Relaxed structures: P6/mmm BaAg5(10-10) on I4/mmm Gd2BiO2(103)

4 cells of BaAg5(10-10) on 3 of Gd2BiO2(103), with [1-21-6] along [3-3-1]; the film is strained by +0.0% and −1.8% in the plane and +1.4% along its normal. The learned potential PET-MAD placed the film on the substrate, for up to three pairs of terminations. DFT then relaxed up to 6 Å on each side of the interface, with the rest of the substrate held and the rest of the film rigid, and the same atoms of each slab alone.

The interface (60 Ag, 12 Ba, 12 Bi, 24 Gd and 24 O atoms), relaxed in r2SCAN+rVV10:
132
Lattice="-5.8231 -8.919 0 5.8231 -8.919 0 0 0 38.4" pbc="T T F"
O -0.001 -14.156 6.546
O -1.942 -5.237 6.546
O 1.94 -5.237 6.546
Gd -1.947 -13.345 7.234
Gd 1.935 -13.345 7.234
Gd -0.006 -4.426 7.234
Bi -3.896 -10.383 7.349
Bi -0.014 -10.384 7.349
Bi 3.868 -10.384 7.349
Gd -0.002 -16.206 7.391
Gd -1.944 -7.287 7.391
Gd 1.939 -7.287 7.391
O -3.884 -6.471 8.021
O -0.002 -6.471 8.021
O 3.88 -6.471 8.021
O -0.001 -16.553 9.527
O -1.942 -7.634 9.527
O 1.94 -7.634 9.527
Bi 0.002 -12.79 10.208
Gd -1.943 -9.762 10.216
Gd 1.939 -9.762 10.216
Bi -1.939 -3.871 10.208
Bi 1.943 -3.871 10.208
Gd -0.002 -0.843 10.216
Gd -3.885 -6.821 10.258
Gd -0.002 -6.821 10.258
Gd 3.88 -6.821 10.258
O -3.884 -8.919 10.933
O -0.002 -8.919 10.933
O 3.88 -8.919 10.933
O 1.937 -10.184 12.422
O -1.943 -10.147 12.439
O 0 -1.265 12.422
Bi -0.003 -15.223 13.065
Gd -1.943 -12.287 13.111
Gd 1.941 -12.325 13.133
Gd -3.895 -9.3 13.149
Gd 0.009 -9.299 13.149
Gd 3.88 -9.349 13.142
Bi -1.942 -6.34 13.105
Bi 1.941 -6.306 13.066
Gd -0.005 -3.406 13.133
O 3.88 -11.488 13.89
O -3.89 -11.428 13.873
O 0.003 -11.427 13.873
O 1.921 -12.773 15.34
O -1.944 -12.704 15.318
O 0.016 -3.855 15.339
Gd -1.945 -14.848 15.953
Gd -3.902 -5.995 16.021
Gd 0.013 -5.996 16.018
Gd -0.011 -11.898 16.054
Bi 2.241 -8.91 16.108
Bi 5.514 -8.909 16.102
Gd -1.943 -3.121 16.105
Gd 1.947 -2.98 16.055
Bi -1.954 -8.949 16.363
O -0.038 -14.07 16.701
O -1.943 -5.268 16.666
O 1.972 -5.153 16.703
Ag -4.294 -8.553 18.188
Ag 0.383 -8.556 18.182
Ag 1.082 -13.058 18.624
Ag 0.825 -4.136 18.619
Ag 2.322 -10.628 18.775
Ag -0.412 -1.707 18.784
Ag -0.329 -15.459 19.098
Ag 2.239 -6.538 19.088
Ag -3.364 -10.929 19.201
Ag -0.551 -10.929 19.2
Ag -3.357 -6.305 19.388
Ag -0.558 -6.306 19.381
Ag -1.956 -13.243 19.743
Ag -1.958 -3.896 19.653
Ag 3.864 -8.612 19.867
Ag -1.957 -8.63 19.97
Ag 3.869 -10.793 21.603
Ba -4.9 -8.586 21.63
Ba 0.986 -8.586 21.626
Ag 3.864 -6.378 21.602
Ba 0.957 -13.027 21.706
Ag -1.957 -10.859 21.681
Ba 0.951 -4.109 21.703
Ag -1.954 -6.325 21.752
Ag -1.957 -13.042 23.35
Ag -1.957 -8.582 23.35
Ag 3.866 -8.582 23.35
Ag -1.957 -4.123 23.35
Ag -0.501 -15.272 24.203
Ag -3.413 -10.812 24.203
Ag -0.501 -10.812 24.203
Ag 2.41 -10.812 24.203
Ag -3.413 -6.353 24.203
Ag -0.501 -6.353 24.203
Ag 2.41 -6.353 24.203
Ag -0.501 -1.893 24.203
Ag 0.955 -13.042 25.055
Ag -4.869 -8.582 25.055
Ag 0.954 -8.582 25.055
Ag 0.955 -4.123 25.055
Ag 0.954 -15.272 26.76
Ba -1.957 -13.042 26.76
Ag 0.954 -10.812 26.76
Ba -1.957 -8.582 26.76
Ba 3.866 -8.582 26.76
Ag 0.954 -6.353 26.76
Ba -1.957 -4.123 26.76
Ag 0.954 -1.893 26.76
Ag 0.954 -13.043 28.481
Ag -4.869 -8.583 28.481
Ag 0.954 -8.583 28.481
Ag 0.954 -4.124 28.481
Ag -0.481 -15.272 29.31
Ag -3.43 -10.812 29.305
Ag -0.481 -10.812 29.31
Ag 2.393 -10.812 29.305
Ag -3.43 -6.353 29.305
Ag -0.481 -6.353 29.31
Ag 2.393 -6.353 29.305
Ag -0.481 -1.893 29.31
Ag -1.954 -13.042 30.087
Ag -1.954 -8.582 30.087
Ag 3.869 -8.582 30.087
Ag -1.954 -4.123 30.087
Ag -1.964 -10.811 31.771
Ag 3.859 -10.811 31.771
Ag -1.964 -6.352 31.771
Ag 3.859 -6.352 31.771
Ba 0.96 -13.038 31.92
Ba -4.864 -8.578 31.92
Ba 0.96 -8.578 31.92
Ba 0.959 -4.119 31.92

The strained slab of P6/mmm BaAg5(10-10) alone (60 Ag and 12 Ba atoms), relaxed in r2SCAN+rVV10:
72
Lattice="-5.8231 -8.919 0 5.8231 -8.919 0 0 0 26.88" pbc="T T F"
Ag 0.948 -13.015 6.695
Ag -4.875 -8.553 6.696
Ag 0.953 -8.557 6.693
Ag 0.953 -4.097 6.694
Ag -0.47 -15.244 7.481
Ag -3.453 -10.782 7.477
Ag -0.468 -10.785 7.478
Ag 2.371 -10.786 7.475
Ag -3.457 -6.323 7.48
Ag -0.47 -6.326 7.474
Ag 2.37 -6.324 7.478
Ag -0.469 -1.863 7.48
Ag -1.963 -13.013 8.103
Ag -1.963 -8.553 8.102
Ag 3.859 -8.554 8.106
Ag -1.96 -4.095 8.105
Ba 0.949 -13.015 9.928
Ag -1.961 -10.784 9.931
Ag 3.864 -10.786 9.931
Ba -4.874 -8.555 9.928
Ba 0.95 -8.557 9.928
Ag -1.962 -6.325 9.931
Ag 3.861 -6.324 9.931
Ba 0.951 -4.098 9.929
Ag -1.963 -13.014 11.617
Ag -1.963 -8.555 11.617
Ag 3.861 -8.555 11.617
Ag -1.963 -4.095 11.617
Ag -0.507 -15.244 12.47
Ag -3.418 -10.785 12.47
Ag -0.507 -10.785 12.47
Ag 2.405 -10.785 12.47
Ag -3.418 -6.325 12.47
Ag -0.507 -6.325 12.47
Ag 2.405 -6.325 12.47
Ag -0.507 -1.866 12.47
Ag 0.949 -13.014 13.322
Ag -4.874 -8.555 13.322
Ag 0.949 -8.555 13.322
Ag 0.949 -4.095 13.322
Ag 0.949 -15.244 15.027
Ba -1.963 -13.014 15.027
Ag 0.949 -10.785 15.027
Ba -1.963 -8.555 15.027
Ba 3.861 -8.555 15.027
Ag 0.949 -6.325 15.027
Ba -1.963 -4.095 15.027
Ag 0.949 -1.866 15.027
Ag 0.949 -13.015 16.748
Ag -4.874 -8.556 16.748
Ag 0.949 -8.556 16.748
Ag 0.949 -4.096 16.748
Ag -0.486 -15.245 17.577
Ag -3.435 -10.785 17.572
Ag -0.486 -10.785 17.577
Ag 2.388 -10.785 17.572
Ag -3.435 -6.325 17.572
Ag -0.486 -6.326 17.577
Ag 2.388 -6.325 17.572
Ag -0.486 -1.866 17.577
Ag -1.959 -13.014 18.354
Ag -1.959 -8.555 18.354
Ag 3.864 -8.555 18.354
Ag -1.96 -4.095 18.354
Ag -1.969 -10.784 20.038
Ag 3.854 -10.784 20.038
Ag -1.969 -6.324 20.038
Ag 3.854 -6.324 20.038
Ba 0.954 -13.01 20.186
Ba -4.869 -8.551 20.186
Ba 0.954 -8.551 20.186
Ba 0.954 -4.091 20.186

The interface (60 Ag, 12 Ba, 12 Bi, 24 Gd and 24 O atoms), relaxed in r2SCAN+rVV10:
132
Lattice="-5.8231 -8.919 0 5.8231 -8.919 0 0 0 40.32" pbc="T T F"
O -0.001 -14.156 7.185
O -1.942 -5.237 7.185
O 1.94 -5.237 7.185
Gd -1.947 -13.345 7.873
Gd 1.935 -13.345 7.873
Gd -0.006 -4.426 7.873
Gd -0.002 -16.206 8.03
Bi -3.896 -10.383 7.988
Bi -0.014 -10.384 7.988
Bi 3.868 -10.384 7.988
Gd -1.944 -7.287 8.03
Gd 1.939 -7.287 8.03
O -3.884 -6.471 8.66
O -0.002 -6.471 8.66
O 3.88 -6.471 8.66
O -0.001 -16.553 10.166
O -1.942 -7.634 10.166
O 1.94 -7.634 10.166
Bi 0.002 -12.79 10.847
Bi -1.939 -3.871 10.847
Bi 1.943 -3.871 10.847
Gd -1.943 -9.762 10.855
Gd 1.939 -9.762 10.855
Gd -3.885 -6.821 10.897
Gd -0.002 -6.821 10.897
Gd 3.88 -6.821 10.897
Gd -0.002 -0.843 10.855
O -3.884 -8.919 11.572
O -0.002 -8.919 11.572
O 3.88 -8.919 11.572
O -1.944 -10.198 13.05
O 1.953 -10.195 13.086
O -0.015 -1.272 13.089
Bi 0.072 -15.303 13.69
Gd 1.942 -12.354 13.747
Gd -1.944 -12.34 13.682
Bi 1.841 -6.389 13.704
Bi -1.921 -6.314 13.718
Gd -0.013 -9.352 13.808
Gd -3.871 -9.348 13.807
Gd 3.878 -9.339 13.783
Gd -0.005 -3.432 13.752
O -3.899 -11.506 14.501
O 0.012 -11.512 14.496
O 3.881 -11.475 14.579
O -1.945 -12.854 15.864
O 1.924 -12.886 15.988
O 0.013 -3.963 16.001
Gd 3.882 -6.137 16.226
Bi -1.935 -8.992 16.616
Gd 1.837 -15.009 16.665
Gd -0.024 -12.074 16.674
Gd 0.096 -6.083 16.703
Gd -1.945 -3.172 16.694
Gd 1.961 -3.148 16.675
Bi 1.628 -9.051 17.105
Bi -5.519 -9.062 17.151
O -0.186 -14.273 17.344
O 2.131 -5.343 17.362
O -1.955 -5.311 17.465
Ba -1.991 -14.195 19.569
Ag 0.911 -7.594 19.736
Ag 0.992 -11.909 19.785
Ba 3.829 -9.655 19.803
Ag -4.898 -7.595 19.752
Ag 0.836 -2.987 19.773
Ba -1.996 -9.703 19.876
Ba -1.996 -5.327 19.96
Ag 0.86 -14.212 21.412
Ag 0.972 -5.292 21.396
Ag -4.937 -9.757 21.586
Ag 0.946 -9.755 21.583
Ag -0.578 -16.425 22.269
Ag -3.436 -11.986 22.28
Ag -0.554 -11.985 22.29
Ag 2.378 -12.017 22.339
Ag -3.46 -7.506 22.304
Ag -0.527 -7.506 22.301
Ag 2.405 -7.505 22.268
Ag -0.548 -3.098 22.331
Ag -1.999 -14.203 23.124
Ag 3.826 -9.757 23.155
Ag -1.996 -9.748 23.183
Ag -1.992 -5.307 23.257
Ba 0.916 -14.219 24.866
Ag -1.996 -11.989 24.866
Ba -4.908 -9.76 24.866
Ba 0.916 -9.76 24.866
Ag -1.996 -7.53 24.866
Ag 3.827 -7.53 24.866
Ba 0.916 -5.3 24.866
Ag -1.996 -3.07 24.866
Ag -1.996 -14.219 26.571
Ag -1.996 -9.76 26.571
Ag 3.827 -9.76 26.571
Ag -1.996 -5.3 26.571
Ag -0.54 -16.449 27.424
Ag -3.452 -11.989 27.424
Ag -0.54 -11.989 27.424
Ag 2.371 -11.989 27.424
Ag -3.452 -7.53 27.424
Ag -0.54 -7.53 27.424
Ag 2.371 -7.53 27.424
Ag -0.54 -3.071 27.424
Ag 0.916 -14.219 28.276
Ag -4.908 -9.76 28.276
Ag 0.916 -9.76 28.276
Ag 0.916 -5.3 28.276
Ba -1.996 -14.218 29.963
Ag 0.916 -11.989 29.962
Ba -1.996 -9.758 29.963
Ba 3.828 -9.758 29.963
Ag -4.907 -7.529 29.962
Ag 0.916 -7.529 29.962
Ba -1.996 -5.299 29.963
Ag 0.916 -3.07 29.962
Ag 0.916 -14.218 31.789
Ag -4.907 -9.758 31.789
Ag 0.916 -9.758 31.789
Ag 0.916 -5.299 31.789
Ag -0.576 -16.446 32.417
Ag -3.416 -11.988 32.416
Ag -0.575 -11.987 32.417
Ag 2.407 -11.988 32.416
Ag -3.416 -7.529 32.416
Ag -0.575 -7.527 32.417
Ag 2.407 -7.529 32.416
Ag -0.575 -3.068 32.417
Ag -1.996 -14.218 33.198
Ag -1.996 -9.758 33.198
Ag 3.827 -9.758 33.198
Ag -1.996 -5.299 33.198

The strained slab of P6/mmm BaAg5(10-10) alone (60 Ag and 12 Ba atoms), relaxed in r2SCAN+rVV10:
72
Lattice="-5.8231 -8.919 0 5.8231 -8.919 0 0 0 26.88" pbc="T T F"
Ba -2.002 -14.179 6.688
Ba -2.002 -9.72 6.688
Ba 3.821 -9.72 6.688
Ba -2.002 -5.261 6.688
Ag 0.904 -16.411 6.859
Ag 0.904 -11.952 6.859
Ag 0.904 -7.492 6.859
Ag 0.904 -3.033 6.859
Ag 0.909 -14.182 8.507
Ag -4.914 -9.722 8.507
Ag 0.909 -9.722 8.507
Ag 0.909 -5.263 8.507
Ag -0.576 -16.412 9.294
Ag -3.431 -11.952 9.29
Ag -0.576 -11.952 9.294
Ag 2.392 -11.952 9.29
Ag -3.431 -7.493 9.29
Ag -0.576 -7.493 9.294
Ag 2.392 -7.493 9.29
Ag -0.576 -3.033 9.294
Ag -2.005 -14.182 10.127
Ag -2.005 -9.722 10.127
Ag 3.818 -9.722 10.127
Ag -2.005 -5.263 10.127
Ba 0.907 -14.182 11.854
Ag -2.005 -11.952 11.854
Ag 3.818 -11.952 11.854
Ba -4.916 -9.722 11.854
Ba 0.907 -9.722 11.854
Ag -2.005 -7.493 11.854
Ag 3.818 -7.493 11.854
Ba 0.907 -5.263 11.854
Ag -2.005 -14.182 13.559
Ag -2.005 -9.722 13.559
Ag 3.818 -9.722 13.559
Ag -2.005 -5.263 13.559
Ag -0.549 -16.412 14.411
Ag -3.461 -11.952 14.411
Ag -0.549 -11.952 14.411
Ag 2.362 -11.952 14.411
Ag -3.461 -7.493 14.411
Ag -0.549 -7.493 14.411
Ag 2.362 -7.493 14.411
Ag -0.549 -3.033 14.411
Ag 0.907 -14.182 15.263
Ag -4.916 -9.722 15.263
Ag 0.907 -9.722 15.263
Ag 0.907 -5.263 15.263
Ag 0.908 -16.411 16.95
Ag 0.908 -11.951 16.95
Ag 0.908 -7.492 16.95
Ag 0.908 -3.033 16.95
Ba -2.004 -14.181 16.951
Ba -2.004 -9.721 16.951
Ba 3.819 -9.721 16.951
Ba -2.004 -5.261 16.951
Ag 0.907 -14.181 18.776
Ag -4.916 -9.721 18.776
Ag 0.907 -9.721 18.776
Ag 0.907 -5.262 18.776
Ag -0.584 -16.409 19.404
Ag -3.425 -11.951 19.403
Ag 2.398 -11.951 19.403
Ag -0.584 -11.949 19.404
Ag -3.425 -7.491 19.403
Ag -0.584 -7.49 19.404
Ag 2.398 -7.491 19.403
Ag -0.584 -3.03 19.404
Ag -2.005 -14.18 20.186
Ag -2.005 -9.721 20.186
Ag 3.818 -9.721 20.186
Ag -2.005 -5.261 20.186
